Relaxed structures: PbGeTeO6

In PbGeTeO6, every Ge atom was replaced by Si or Ti. Each began in the structure of PbGeTeO6, and the atoms and the lattice relaxed within its symmetry.

PbSiTeO6 (P312), relaxed in PBEsol:
{"group": "P312", "cell": {"a": 4.987, "c": 5.463}, "sites": [["O", "6l", 0.0199, 0.3935, 0.6919], ["Pb", "1a", 0, 0, 0], ["Si", "1d", "1/3", "2/3", 0.5], ["Te", "1f", "2/3", "1/3", 0.5]]}

PbTiTeO6 (P312), relaxed in PBEsol:
{"group": "P312", "cell": {"a": 5.223, "c": 5.328}, "sites": [["O", "6l", 0.3859, 0.0035, 0.7039], ["Pb", "1a", 0, 0, 0], ["Te", "1f", "2/3", "1/3", 0.5], ["Ti", "1d", "1/3", "2/3", 0.5]]}

PbSiTeO6 (P312), held on the lattice of PbGeTeO6, relaxed in r2SCAN:
{"group": "P312", "cell": {"a": 5.102, "c": 5.481}, "sites": [["O", "6l", 0.0181, 0.3966, 0.6891], ["Pb", "1a", 0, 0, 0], ["Si", "1d", "1/3", "2/3", 0.5], ["Te", "1f", "2/3", "1/3", 0.5]]}

PbSiTeO6 (P312), held on the lattice of PbGeTeO6, relaxed in PBEsol:
{"group": "P312", "cell": {"a": 5.12, "c": 5.44}, "sites": [["O", "6l", 0.0192, 0.3971, 0.6921], ["Pb", "1a", 0, 0, 0], ["Si", "1d", "1/3", "2/3", 0.5], ["Te", "1f", "2/3", "1/3", 0.5]]}
